Tetragonal NbV2Al from first principles

This crystal was derived from V3Al (P4/mmm; itself a constructed crystal) by replacing 33.3% of the V by Nb in an ordered pattern.

r2SCAN: meta-GGA DFT (our DFT code), gave the structure
HSE06: hybrid DFT (our DFT code), relaxed for itself
PBEsol: plane-wave DFT (our DFT code), relaxed for itself

Computing times, on virtual CPUs of a shared AMD EPYC server
Method | k-points | One run
r2SCAN (our DFT code) | 9×9×9 | 52 s on 1 CPU
PBEsol (our DFT code) | 9×9×9 | 34 s on 1 CPU
r2SCAN+rVV10 (our DFT code) | 9×9×9 | 44 s on 1 CPU
TM (VASP) | 9×9×9 | not given
HSE03 (our DFT code) | 7×7×7 | 48 s on 6 CPUs
HSE06 (our DFT code) | 7×7×7 | 53 s on 6 CPUs
RPA@r2SCAN (VASP) | n/a | not given
One run is the wall time to compute the 8-atom cell from scratch, at fixed geometry with those k-points, plus any analysis of its bands, orbitals and charges, which differs between methods. The RPA's time for a cell covers about twenty starts of its program, on the primitive cell and several k-meshes, which count as one run.

HSE06 tends to make a metal's bands too wide and its moments too large, so a GGA is often nearer to measurement. The density of states is a broadened average over interpolated bands, and can be 20% or more from the value at the Fermi level itself.

{"space_group": "I4/mmm (No. 139)", "abc_angstrom": [4.488, 4.488, 11.979], "angles": [90, 90, 90], "sites": [["Al", "4c", 0, 0.5, 0], ["V", "4d", 0, 0.5, 0.25], ["Nb", "4e", 0, 0, 0.3666], ["V", "4e", 0, 0, 0.1362]]}

Property | r2SCAN | HSE06 | PBEsol
Formation energy (eV/atom) | −0.138 | −0.176 | −0.099
Volume per atom (Å³) | 15.08 | 14.96 | 14.79
Bulk modulus (GPa) | n/a | 166 | 161
Density of states within 0.4 eV of E_F (states/eV per atom) | 0.78 | 0.51 | 0.84
Shear modulus (GPa) | n/a | n/a | 57
Debye temperature from elasticity (K) | n/a | n/a | 411

It has no band gap in r2SCAN, and the states at the Fermi level are mainly V d and Nb d. It has none in HSE03 or HSE06 either.

At 0 K, r2SCAN finds no imaginary vibration at the zone centre. Its r2SCAN energy of mixing from V3Al and Nb3Al in the P4/mmm structure is +55 meV/atom. The RPA's numerical error is about 5 meV per atom in a crystal with a clear gap and 15 in one without, or at times three times that, so it doesn't resolve smaller differences. In RPA@r2SCAN (VASP), at the r2SCAN geometry, this crystal's formation energy from the elements is −0.132 eV/atom, and its energy of mixing from V3Al and Nb3Al in the P4/mmm structure is 35.9 meV/atom.